Relaxed structures from a DFT study of an O vacancy in amorphous In2O3

They can include metastable forms and reference structures, such as a clean host or a free molecule. Learned potentials proposed many of the starting structures, and made any amorphous part.

A periodic cell (In72O107, charge +2), relaxed in r2SCAN:
179
Lattice="13.4364 0 0 0 13.4364 0 0 0 13.4364" pbc="T T T"
O 12.658 12.184 0.072
O 12.526 1.889 0.217
O 1.995 3.823 0.17
O 10.969 4.061 0.24
O 2.753 11.49 0.158
O 8.244 2.1 0.257
O 6.414 7.657 0.388
In 2.231 9.23 0.436
In 7.355 9.754 0.358
In 6.786 3.607 0.602
O 11.064 7.116 0.564
O 1.771 7.168 0.772
O 0.208 9.638 0.753
In 13.344 3.817 0.975
O 10.264 0.347 1.101
O 8.03 5.333 1.089
O 5.627 10.732 1.235
In 2.684 13.167 1.386
In 13.132 7.238 1.455
In 3.697 3.877 1.675
In 10.359 5.391 1.694
O 10.894 10.694 1.663
O 6.771 0.404 1.776
O 4.525 5.838 1.901
In 10.03 8.704 1.864
In 13.084 11.328 1.989
In 12.189 1.028 2.195
O 3.198 1.776 2.224
In 6.549 6.531 2.241
In 8.777 1.289 2.325
O 5.696 3.195 2.284
O 8.215 10.191 2.252
O 0.865 13.414 2.308
O 12.6 5.355 2.411
O 3.009 8.917 2.405
In 6.96 11.943 2.552
O 0.015 2.69 2.797
O 2.032 4.689 2.769
O 11.805 8.267 2.85
O 10.581 2.218 2.883
In 2.8 6.635 2.86
In 4.781 9.754 2.945
O 8.624 7.502 2.951
O 4.194 12.781 2.961
In 5.178 1.316 3.119
O 11.978 12.686 3.272
O 0.9 7.551 3.455
In 10.2 11.634 3.492
In 1.642 1.644 3.641
O 10.049 5.03 3.629
O 5.807 8.06 3.618
O 8.62 12.926 3.595
O 0.546 10.931 3.844
O 7.922 2.247 4.005
In 0.296 4.505 4.022
O 6.867 5.588 4.143
In 7.725 9.148 4.08
O 6.259 10.809 4.137
In 1.735 9.33 4.168
O 9.709 9.879 4.51
In 10.19 3.195 4.629
In 12.38 7.522 4.619
In 8.899 6.242 4.829
O 3.63 10.185 4.781
O 6.006 0.223 4.89
O 4.721 2.677 4.863
In 6.716 3.672 4.985
O 3.427 6.173 4.988
In 4.61 12.043 5.001
O 0.545 0.78 5.159
O 1.65 3.258 5.24
In 13.191 12.359 5.167
In 8.011 0.565 5.381
In 5.497 6.715 5.382
O 0.031 5.981 5.548
O 12.102 3.662 5.608
O 7.721 7.838 5.734
O 11.125 12.105 5.692
O 8.752 4.293 5.889
O 10.689 6.91 5.934
O 12.826 9.127 5.926
O 9.779 1.588 6.046
In 3.457 4.193 5.991
In 11.042 10.06 6.074
O 1.992 8.659 6.169
O 3.527 13.313 6.303
In 5.04 1.291 6.533
In 0.053 2.282 6.483
O 5.543 4.822 6.457
In 3.949 9.392 6.805
O 6.915 2.305 6.891
In 11.795 5.378 6.909
In 1.51 6.743 6.851
O 5.183 11.119 6.988
O 8.385 12.684 6.954
O 5.008 7.69 7.164
O 0.154 11.798 7.201
In 10.459 13.379 7.278
In 8.962 2.937 7.521
In 8.622 8.434 7.498
In 0.723 9.821 7.537
O 12.229 1.105 7.711
O 4.06 2.742 7.705
O 9.919 9.935 7.721
O 2.587 5.277 7.811
In 6.96 11.639 8.047
O 2.713 10.444 8.233
In 3.614 12.318 8.165
O 0.927 2.888 8.252
In 5.904 3.808 8.285
O 10.601 4.29 8.329
O 13.241 6.133 8.263
O 8.082 6.67 8.335
O 7.021 9.418 8.559
O 5.507 13.283 8.587
O 1.852 8.022 8.742
O 9.71 1.392 8.875
In 13.276 13.07 8.928
O 2.012 0.027 9.002
In 6.147 7.366 8.957
In 2.655 2.083 9.097
O 7.947 3.967 9.091
O 12.756 9.453 9.052
O 11.083 12.317 9.116
In 0.771 4.56 9.437
O 5.191 5.454 9.439
In 9.304 5.539 9.5
In 3.257 6.402 9.517
In 11.482 2.467 9.626
In 10.931 10.279 9.57
O 8.108 11.665 9.85
In 0.121 7.713 9.957
O 4.397 8.145 9.983
O 5.848 2.725 10.202
O 9.564 8.821 10.221
In 2.859 9.558 10.254
In 9.409 13.247 10.27
O 12.987 1.205 10.369
In 5.62 0.61 10.517
O 12.524 4.049 10.518
In 7.718 9.672 10.546
O 2.677 3.658 10.571
O 1.467 6.144 10.646
O 3.761 11.457 10.62
O 3.598 1.113 10.8
In 7.941 2.939 10.938
O 0.403 12.114 10.927
O 6.971 7.472 10.992
O 7.696 0.841 11.149
O 12.024 7.126 11.135
O 10.007 2.974 11.21
In 2.354 12.856 11.168
In 4.964 4.352 11.319
O 1.145 9.126 11.404
O 9.619 6.012 11.482
O 11.216 10.302 11.841
O 10.651 0.121 11.912
O 3.934 6.083 11.928
In 11.617 5.206 11.977
In 10.55 8.206 12.014
O 6.29 9.955 11.983
O 7 4.506 12.096
In 5.157 7.838 12.081
In 13.032 0.394 12.248
In 13.265 10.524 12.209
In 2.826 2.399 12.337
O 5.453 13.114 12.418
O 3.705 9.235 12.46
In 1.931 5.766 12.663
In 7.917 6.48 12.682
In 4.675 11.176 12.67
O 1.79 0.638 12.838
In 7.342 0.119 13.149
In 10.398 2.056 13.087
O 4.671 3.214 13.113
O 13.327 5.514 13.177
O 8.947 8.494 13.299
O 8.341 11.74 13.297
In 10.45 11.946 13.382

A periodic cell (In72O107, charge +2), relaxed in HSE06:
179
Lattice="13.4364 0 0 0 13.4364 0 0 0 13.4364" pbc="T T T"
O 12.64 12.225 0.069
O 12.509 1.9 0.219
O 1.99 3.828 0.155
O 10.93 4.066 0.231
O 2.811 11.494 0.241
O 8.237 2.084 0.285
O 6.415 7.652 0.379
In 7.36 9.73 0.358
In 2.255 9.252 0.489
In 6.805 3.606 0.594
O 11.075 7.093 0.565
O 1.734 7.196 0.754
O 0.27 9.747 0.752
In 13.355 3.801 0.974
O 10.271 0.363 1.105
O 8.001 5.345 1.069
O 5.646 10.709 1.251
In 2.718 13.177 1.414
In 13.14 7.178 1.474
In 3.694 3.868 1.647
In 10.353 5.396 1.685
O 10.913 10.706 1.679
O 6.791 0.366 1.783
O 4.529 5.825 1.865
In 10.069 8.709 1.87
In 13.136 11.39 1.994
In 12.178 1.034 2.193
O 3.195 1.775 2.235
O 5.674 3.164 2.217
In 6.538 6.513 2.23
O 8.229 10.156 2.237
In 8.776 1.271 2.339
O 0.882 13.401 2.288
O 12.61 5.318 2.419
O 3.048 8.887 2.428
In 7.006 11.909 2.535
O 2.044 4.697 2.748
O 0.022 2.678 2.79
O 11.836 8.22 2.837
O 10.574 2.154 2.943
In 2.833 6.624 2.868
O 8.686 7.491 2.951
In 4.815 9.734 2.958
O 4.202 12.818 2.99
In 5.207 1.319 3.118
O 12.008 12.7 3.285
O 0.936 7.545 3.468
In 10.246 11.643 3.506
In 1.641 1.638 3.634
O 9.993 4.954 3.579
O 5.86 8.053 3.6
O 8.645 12.901 3.597
O 0.557 10.925 3.867
O 7.871 2.21 3.998
In 0.333 4.5 4.016
O 6.892 5.58 4.134
In 7.766 9.129 4.056
O 6.286 10.801 4.124
In 1.756 9.327 4.178
O 9.736 9.891 4.5
In 10.213 3.18 4.646
In 12.419 7.516 4.619
O 4.75 2.706 4.842
In 8.934 6.225 4.791
O 3.652 10.181 4.778
O 6.008 0.227 4.908
O 3.537 6.155 4.906
In 6.745 3.676 5.005
In 4.637 12.04 4.992
O 0.579 0.77 5.162
O 1.671 3.259 5.223
In 13.216 12.354 5.194
In 8.011 0.541 5.368
In 5.548 6.715 5.38
O 0.055 5.965 5.547
O 12.113 3.644 5.613
O 7.769 7.828 5.709
O 11.155 12.08 5.708
O 8.766 4.272 5.878
O 10.738 6.831 5.857
O 12.818 9.102 5.948
In 3.473 4.239 5.959
O 9.753 1.579 6.052
In 11.042 10.04 6.079
O 2.002 8.649 6.178
O 3.552 13.318 6.29
In 5.019 1.331 6.486
In 0.065 2.271 6.474
O 5.566 4.827 6.46
In 3.959 9.393 6.8
O 6.893 2.315 6.91
In 11.803 5.348 6.899
In 1.432 6.762 6.916
O 5.182 11.128 6.974
O 8.381 12.683 6.954
O 5.075 7.732 7.139
O 0.186 11.785 7.217
In 10.459 13.377 7.269
In 8.942 2.926 7.517
In 8.536 8.469 7.498
In 0.729 9.813 7.552
O 12.245 1.058 7.662
O 4.047 2.752 7.685
O 2.631 5.338 7.749
O 9.942 9.852 7.723
In 6.931 11.683 8.053
In 3.599 12.327 8.13
O 0.91 2.924 8.233
O 2.738 10.438 8.243
In 5.881 3.811 8.283
O 10.577 4.293 8.322
O 13.22 6.088 8.281
O 8.06 6.716 8.382
O 6.986 9.449 8.58
O 5.475 13.247 8.638
O 1.796 8.024 8.741
O 9.716 1.393 8.869
In 13.258 13.076 8.923
O 2.005 0.044 8.979
In 6.114 7.371 8.984
O 12.735 9.442 9.038
In 2.636 2.103 9.061
O 7.934 3.965 9.081
O 11.056 12.307 9.105
O 5.163 5.45 9.446
In 0.711 4.532 9.499
In 9.283 5.534 9.48
In 3.222 6.384 9.51
In 10.929 10.278 9.567
In 11.425 2.48 9.668
O 8.086 11.696 9.84
In 0.106 7.736 9.989
O 4.345 8.123 9.986
O 5.83 2.742 10.198
O 9.533 8.896 10.277
In 2.855 9.57 10.271
In 9.397 13.256 10.268
O 12.919 1.203 10.36
In 5.6 0.625 10.531
O 2.563 3.641 10.54
O 12.453 4.061 10.549
In 7.687 9.721 10.546
O 1.448 6.147 10.649
O 3.72 11.452 10.68
O 3.587 1.142 10.768
In 7.915 2.936 10.919
O 0.401 12.148 10.928
O 6.92 7.476 11.009
In 2.346 12.894 11.125
O 7.673 0.851 11.152
O 9.958 2.939 11.223
O 12.012 7.149 11.162
In 4.99 4.377 11.331
O 1.126 9.167 11.369
O 9.598 6.016 11.453
O 10.608 0.117 11.918
O 3.916 6.073 11.934
O 11.248 10.306 11.852
In 11.592 5.246 12.011
In 10.546 8.244 12.019
O 6.29 9.97 12.001
O 7.006 4.493 12.096
In 5.129 7.832 12.1
In 13.034 0.416 12.245
In 13.281 10.564 12.223
In 2.805 2.417 12.302
O 5.458 13.112 12.417
O 3.696 9.232 12.486
In 1.919 5.778 12.669
In 7.914 6.492 12.669
In 4.672 11.181 12.69
O 1.786 0.652 12.798
In 7.34 0.11 13.15
In 10.378 2.053 13.091
O 4.641 3.22 13.07
O 13.323 5.49 13.185
O 8.962 8.478 13.319
O 8.348 11.747 13.331
In 10.455 11.96 13.401

A periodic cell (In72O107), relaxed in r2SCAN:
179
Lattice="13.4364 0 0 0 13.4364 0 0 0 13.4364" pbc="T T T"
O 12.564 12.05 0.015
O 1.934 3.922 0.237
O 0.069 9.379 0.199
O 8.218 11.781 0.197
O 12.437 1.877 0.296
O 8.25 2.126 0.425
O 10.954 4.174 0.449
In 7.239 9.641 0.432
O 6.358 7.638 0.469
In 6.709 3.609 0.636
O 10.803 7.372 0.667
In 2.167 9.339 0.691
O 1.676 7.219 0.822
In 13.291 3.775 0.916
In 12.969 7.312 1.025
O 7.961 5.379 1.052
O 10.284 0.357 1.181
O 5.602 10.773 1.336
In 10.049 5.607 1.74
O 10.695 10.783 1.68
In 3.68 3.881 1.785
In 12.86 10.815 1.77
In 2.513 12.684 1.81
O 6.787 0.351 1.944
O 4.576 5.765 1.94
O 3.505 8.65 2.118
In 10.173 8.839 2.234
O 0.914 0.362 2.313
In 12.294 0.878 2.284
In 6.516 6.481 2.297
O 8.136 9.887 2.29
O 1.515 10.738 2.263
O 3.275 1.886 2.425
O 5.756 3.166 2.373
In 8.827 1.214 2.468
In 7.151 11.82 2.529
O 12.34 8.823 2.643
O 12.645 5.99 2.709
O 13.343 2.889 2.798
In 2.892 6.747 2.812
O 2.027 4.844 2.878
O 8.911 7.318 2.957
In 4.855 9.71 3.111
In 5.173 1.271 3.214
O 12.34 12.323 3.243
O 4.082 12.704 3.206
O 10.708 1.706 3.321
O 10.049 4.788 3.572
In 1.617 1.804 3.686
O 5.977 8.023 3.732
O 8.688 12.803 3.708
In 10.432 11.742 3.792
In 0.23 4.567 4.049
O 8.006 2.19 4.113
O 1.538 7.932 4.134
O 7.011 5.545 4.168
In 7.812 9.088 4.238
O 6.339 10.787 4.215
In 12.766 7.541 4.259
O 9.89 9.767 4.32
In 1.541 10.06 4.332
In 10.313 3.1 4.749
In 9.1 6.174 4.844
O 3.68 6.119 4.918
O 6.028 0.185 4.993
O 4.819 2.636 4.976
In 6.822 3.641 5.044
O 3.622 10.059 4.979
O 0.371 0.869 5.119
In 4.684 11.977 5.18
O 1.667 3.29 5.273
In 13.374 12.3 5.316
O 10.973 7.231 5.424
In 8.03 0.508 5.49
In 5.74 6.699 5.503
O 0.091 6.041 5.557
O 12.137 3.798 5.678
O 13.122 9.28 5.712
O 7.888 7.736 5.83
O 11.27 11.891 5.775
In 3.569 4.094 6.005
O 8.89 4.285 5.965
In 1.968 6.774 6.004
O 9.82 1.484 6.14
In 11.091 9.472 6.06
In 0.044 2.354 6.548
O 5.653 4.8 6.496
O 3.606 13.284 6.467
In 5.133 1.26 6.684
O 7 2.29 6.94
In 11.779 5.641 6.951
In 3.938 9.388 7.046
O 5.222 11.069 7.14
O 8.411 12.644 7.074
O 4.949 7.628 7.206
In 10.552 13.264 7.292
O 0.221 11.853 7.399
O 2.541 5.313 7.471
O 2.078 8.196 7.496
O 9.711 9.94 7.46
In 9.049 2.859 7.592
In 0.66 9.859 7.63
O 12.265 1.082 7.717
O 4.139 2.758 7.8
In 8.72 8.163 7.812
O 10.404 6.822 8.029
In 7.055 11.506 8.171
O 0.963 2.897 8.339
O 2.667 10.509 8.35
In 5.993 3.908 8.362
O 10.728 4.047 8.354
O 13.228 6.045 8.404
O 7.687 6.484 8.439
In 3.664 12.353 8.364
O 12.383 9.199 8.622
O 6.983 9.364 8.729
O 5.612 13.275 8.691
O 9.726 1.353 8.98
In 3.115 6.526 9.021
In 13.336 13.156 9.011
O 2.066 0.111 9.13
O 8.027 3.927 9.126
In 5.983 7.399 9.073
O 11.079 12.293 9.145
In 2.71 2.134 9.195
In 9.391 5.576 9.306
In 10.692 10.273 9.35
In 0.755 4.562 9.537
O 4.957 5.455 9.453
In 11.47 2.514 9.664
In 13.227 7.604 9.769
O 4.107 8.154 9.912
O 9.481 8.683 9.996
O 8.254 11.513 9.978
O 5.863 2.806 10.254
In 9.411 13.227 10.306
O 12.842 1.192 10.43
In 2.852 9.737 10.395
O 1.538 6.354 10.485
In 5.651 0.696 10.588
O 0.873 9.261 10.617
O 3.817 11.591 10.639
O 2.61 3.727 10.67
O 12.587 4.017 10.711
In 7.698 9.527 10.743
O 3.645 1.199 10.931
O 0.442 12.159 10.94
In 7.971 3 10.985
O 6.651 7.439 11.079
O 7.732 0.892 11.249
In 4.843 4.42 11.343
O 10.039 3.079 11.373
O 9.556 6.033 11.42
O 12.107 7.156 11.423
In 2.38 12.935 11.373
O 11.059 10.298 11.632
In 10.449 8.213 11.893
In 13.122 10.483 11.892
O 10.564 0.135 11.998
In 11.445 5.13 11.996
O 6.934 4.504 12.132
O 6.125 9.933 12.063
O 3.917 6.078 12.241
In 4.939 7.884 12.249
In 12.943 0.366 12.296
In 2.762 2.45 12.449
O 3.446 9.329 12.473
O 5.506 13.182 12.471
In 1.876 5.849 12.618
In 7.791 6.48 12.587
O 1.534 0.84 12.72
O 8.609 8.631 12.667
In 4.701 11.277 12.757
In 10.364 2.088 13.207
O 4.623 3.252 13.179
O 13.238 5.527 13.206
In 7.329 0.199 13.275
O 2.783 11.81 13.39
In 10.346 11.982 13.414

A periodic cell (In72O107), relaxed in HSE06:
179
Lattice="13.4364 0 0 0 13.4364 0 0 0 13.4364" pbc="T T T"
O 12.547 12.045 0.006
In 10.341 12.034 0.051
O 1.92 3.915 0.216
O 0.083 9.388 0.211
O 12.431 1.875 0.308
O 8.222 11.813 0.257
O 10.921 4.178 0.449
O 6.348 7.615 0.444
In 7.229 9.612 0.417
O 8.261 2.112 0.467
In 6.758 3.603 0.655
O 10.802 7.353 0.678
In 2.171 9.323 0.69
O 1.663 7.219 0.821
In 13.286 3.76 0.919
O 7.941 5.402 1.042
In 12.959 7.306 1.056
O 10.306 0.393 1.211
O 5.615 10.758 1.328
In 10.013 5.609 1.735
O 10.702 10.773 1.68
In 3.69 3.885 1.794
In 12.861 10.8 1.767
In 2.502 12.652 1.845
O 4.56 5.775 1.923
O 6.794 0.341 1.96
O 3.519 8.641 2.102
In 10.181 8.831 2.228
O 0.936 0.392 2.308
In 12.309 0.892 2.309
O 5.754 3.163 2.34
In 6.493 6.471 2.29
O 8.141 9.845 2.253
O 1.516 10.726 2.256
In 8.836 1.212 2.494
O 3.288 1.938 2.486
In 7.192 11.801 2.488
O 12.332 8.809 2.635
O 12.699 6.002 2.748
O 13.36 2.912 2.808
In 2.887 6.759 2.825
O 2.05 4.859 2.864
O 8.937 7.308 2.955
In 4.87 9.704 3.093
In 5.185 1.285 3.215
O 12.343 12.328 3.209
O 4.076 12.75 3.209
O 10.719 1.712 3.348
O 10.021 4.769 3.553
In 1.626 1.818 3.702
O 5.985 8.012 3.712
O 8.709 12.791 3.696
In 10.458 11.748 3.814
O 7.984 2.173 4.122
In 0.281 4.586 4.056
O 1.557 7.95 4.12
O 6.997 5.541 4.167
In 7.808 9.079 4.21
O 6.366 10.786 4.17
In 12.825 7.546 4.262
O 9.871 9.781 4.296
In 1.565 10.072 4.341
In 10.331 3.111 4.759
In 9.104 6.164 4.828
O 3.678 6.097 4.942
O 3.661 10.105 4.912
O 6.034 0.199 4.995
O 4.845 2.665 4.985
O 0.392 0.879 5.128
In 6.841 3.645 5.072
In 4.703 11.994 5.155
O 1.683 3.308 5.291
In 13.384 12.305 5.306
O 10.999 7.177 5.386
In 8.039 0.484 5.476
In 5.74 6.692 5.493
O 0.14 6.042 5.577
O 12.139 3.814 5.698
O 13.027 9.276 5.673
O 7.948 7.745 5.801
O 11.281 11.978 5.75
In 3.583 4.114 6.039
O 8.894 4.275 5.957
In 11.025 9.335 6
In 2.007 6.768 6.058
O 9.8 1.49 6.151
In 0.025 2.352 6.55
O 5.668 4.809 6.517
O 3.627 13.296 6.457
In 5.127 1.278 6.656
O 6.985 2.301 6.969
In 11.797 5.656 6.951
In 3.932 9.423 7.004
O 5.055 7.74 7.126
O 5.22 11.094 7.107
O 8.395 12.638 7.066
O 2.051 8.429 7.184
In 10.549 13.266 7.288
O 9.766 9.895 7.449
O 0.208 11.89 7.407
In 0.629 9.907 7.536
In 9.051 2.855 7.593
O 2.635 5.401 7.56
O 12.253 1.088 7.728
O 4.138 2.761 7.793
In 8.688 8.181 7.817
O 10.371 6.809 7.98
In 7.015 11.542 8.176
O 0.963 2.919 8.319
In 3.643 12.367 8.343
In 6.013 3.869 8.357
O 10.716 4.038 8.38
O 13.213 6.057 8.436
O 2.689 10.527 8.38
O 7.673 6.525 8.473
O 12.472 9.202 8.665
O 6.968 9.39 8.728
O 5.576 13.26 8.719
O 9.686 1.348 9.006
In 5.94 7.43 9.035
In 13.33 13.171 9.02
O 2.061 0.133 9.126
O 8.033 3.929 9.121
O 11.026 12.276 9.132
In 2.705 2.143 9.172
In 9.377 5.585 9.282
In 10.759 10.24 9.317
In 3.158 6.218 9.375
O 5.07 5.398 9.511
In 0.643 4.524 9.554
In 11.404 2.496 9.701
In 13.254 7.615 9.814
O 4.03 8.072 9.853
O 9.462 8.722 9.975
O 8.156 11.558 9.996
O 5.888 2.776 10.259
In 9.393 13.2 10.315
O 12.766 1.161 10.441
In 2.866 9.718 10.373
In 5.644 0.677 10.603
O 2.61 3.756 10.596
O 1.439 6.276 10.576
O 0.921 9.209 10.713
In 7.681 9.554 10.72
O 3.794 11.578 10.682
O 12.528 3.982 10.755
O 3.642 1.217 10.918
O 0.448 12.162 10.947
In 7.982 2.966 10.956
O 6.604 7.447 11.066
O 7.718 0.886 11.277
O 10.012 3.044 11.399
In 4.94 4.38 11.393
O 9.536 6.021 11.395
O 12.062 7.126 11.399
In 2.383 12.943 11.374
O 11.125 10.235 11.552
In 10.434 8.219 11.849
In 13.145 10.481 11.897
O 10.517 0.111 12.021
In 11.423 5.144 12.023
O 3.87 6.073 12.092
O 6.136 9.945 12.068
O 6.975 4.468 12.153
In 12.941 0.361 12.305
In 4.929 7.869 12.258
In 2.755 2.483 12.4
In 7.782 6.487 12.549
O 3.462 9.315 12.477
O 5.508 13.174 12.477
O 1.518 0.886 12.65
O 8.601 8.616 12.639
In 1.855 5.838 12.671
In 4.695 11.274 12.759
In 10.36 2.087 13.225
O 4.608 3.262 13.177
O 13.212 5.519 13.247
In 7.313 0.205 13.292
O 2.8 11.844 13.41

A periodic cell (In72O107), relaxed in r2SCAN:
179
Lattice="13.4364 0 0 0 13.4364 0 0 0 13.4364" pbc="T T T"
O 12.629 12.021 0.128
O 11.096 4.047 0.201
O 1.982 3.78 0.262
In 7.358 9.675 0.344
O 12.358 1.681 0.434
O 8.447 2.149 0.441
O 6.413 7.664 0.449
In 2.246 9.012 0.404
In 6.854 3.541 0.613
O 11.069 6.995 0.625
O 0.246 9.453 0.647
O 1.813 7.016 0.829
In 13.273 3.773 1.015
O 8.034 5.34 1.054
O 9.358 13.019 1.109
O 5.583 10.685 1.211
In 13.149 7.147 1.419
O 10.736 10.455 1.372
In 2.744 13.224 1.471
In 10.309 5.302 1.642
O 6.67 0.455 1.687
In 3.711 3.889 1.712
In 10.075 8.516 1.797
O 4.49 5.863 1.946
In 12.759 10.764 2.044
In 6.522 6.497 2.244
O 8.085 10.354 2.198
O 3.307 1.79 2.331
O 5.723 3.292 2.288
In 8.69 1.204 2.391
O 3.015 8.93 2.378
O 1.025 0.139 2.502
In 12.429 0.898 2.477
O 12.537 5.365 2.477
In 6.649 12.036 2.606
O 12.003 8.556 2.724
O 0.018 2.762 2.847
O 2.074 4.651 2.946
O 8.626 7.515 2.906
O 10.598 1.845 2.97
In 2.814 6.602 2.982
In 4.8 9.703 2.962
In 9.841 11.615 2.981
O 4.329 12.732 2.972
O 11.815 12.414 3.114
In 5.303 1.419 3.214
O 9.685 4.693 3.413
O 0.925 7.578 3.437
O 5.842 8.045 3.638
O 0.559 10.967 3.748
O 8.395 12.89 3.691
In 1.693 1.763 3.751
O 7.649 2.123 3.985
In 0.248 4.576 4.119
In 7.754 9.181 4.085
In 1.755 9.381 4.107
O 6.851 5.596 4.151
O 6.197 10.775 4.201
O 9.708 9.978 4.313
In 10.329 3.141 4.613
In 12.443 7.749 4.59
In 8.905 6.19 4.712
O 3.6 10.166 4.79
O 4.727 2.714 4.936
O 5.932 0.197 5.022
O 0.129 0.857 4.975
In 6.756 3.699 5.048
O 3.44 6.263 5.112
In 4.529 12.046 5.068
In 13.023 12.285 5.119
O 1.656 3.226 5.343
In 7.968 0.546 5.443
O 10.796 6.755 5.391
In 5.635 6.801 5.498
O 12.144 3.75 5.582
O 0.044 6.128 5.577
O 7.808 7.832 5.725
O 8.795 4.28 5.839
O 11.072 12.131 5.848
O 12.532 9.437 5.869
O 9.758 1.602 6.015
In 3.497 4.217 6.048
O 1.812 8.73 6.141
In 10.548 10.155 6.207
O 3.44 13.351 6.351
In 0.003 2.293 6.505
O 5.576 4.874 6.482
In 5.029 1.294 6.636
In 1.589 6.748 6.846
In 3.801 9.39 6.831
O 6.941 2.337 6.92
In 11.697 5.659 6.995
O 5.054 11.121 7.041
O 8.393 12.624 6.954
O 4.982 7.791 7.218
O 0.198 11.993 7.199
In 10.452 0.014 7.315
In 0.563 9.966 7.385
In 9.011 2.982 7.504
In 8.92 8.349 7.603
O 12.205 1.18 7.801
O 4.103 2.79 7.769
O 2.609 5.235 7.829
In 6.873 11.657 7.977
O 10.556 7.032 8.208
O 2.566 10.484 8.203
In 3.547 12.335 8.236
O 0.978 2.787 8.299
In 5.968 3.892 8.312
O 10.705 4.139 8.258
O 13.356 6.139 8.276
O 7.841 6.715 8.281
O 7.171 9.583 8.647
O 5.436 13.376 8.561
O 1.99 7.961 8.728
O 9.672 1.413 8.875
In 6.185 7.596 9.038
O 12.859 9.463 9.036
In 13.323 13.169 8.991
O 2.025 0.074 9.145
O 8.024 4.064 9.056
In 2.759 2.066 9.183
O 11.01 12.317 9.157
In 9.383 5.719 9.288
In 0.848 4.537 9.375
O 5.192 5.468 9.49
In 3.311 6.407 9.533
In 11.06 10.286 9.498
In 11.518 2.552 9.583
O 7.84 12.073 9.809
In 0.167 7.658 9.89
O 4.412 8.188 10.043
O 9.488 9.069 10.092
O 5.928 2.719 10.181
In 2.846 9.574 10.181
In 9.413 13.351 10.309
In 5.774 0.577 10.548
O 12.835 1.17 10.483
O 12.615 4.089 10.525
O 2.729 3.631 10.632
O 3.768 11.454 10.556
O 1.504 6.106 10.651
In 7.788 10.17 10.66
O 3.721 1.057 10.937
In 8.018 3.018 10.864
O 0.438 12.127 10.986
O 6.925 7.322 11.063
O 10.074 3.01 11.195
O 7.807 0.968 11.326
In 5.019 4.352 11.33
O 12.171 7.26 11.3
O 9.681 6.078 11.39
O 1.203 9.076 11.362
In 2.409 12.837 11.357
O 11.313 10.244 11.695
In 10.451 8.196 11.809
In 11.669 5.274 11.926
O 10.602 0.144 12.047
O 3.949 6.064 11.986
O 6.238 9.833 11.965
O 7.053 4.435 12.124
In 5.169 7.829 12.111
In 13.336 10.466 12.178
In 13.004 0.321 12.357
In 2.866 2.398 12.388
O 5.748 12.958 12.372
O 3.711 9.256 12.515
O 8.446 11.319 12.549
In 7.935 6.436 12.648
In 4.725 11.161 12.647
In 1.952 5.67 12.655
O 1.671 0.761 12.869
In 10.413 2.119 13.057
O 4.687 3.244 13.142
O 13.35 5.473 13.211
In 10.454 11.734 13.154
In 7.637 13.333 13.198
O 8.973 8.393 13.252
O 2.841 11.793 13.405
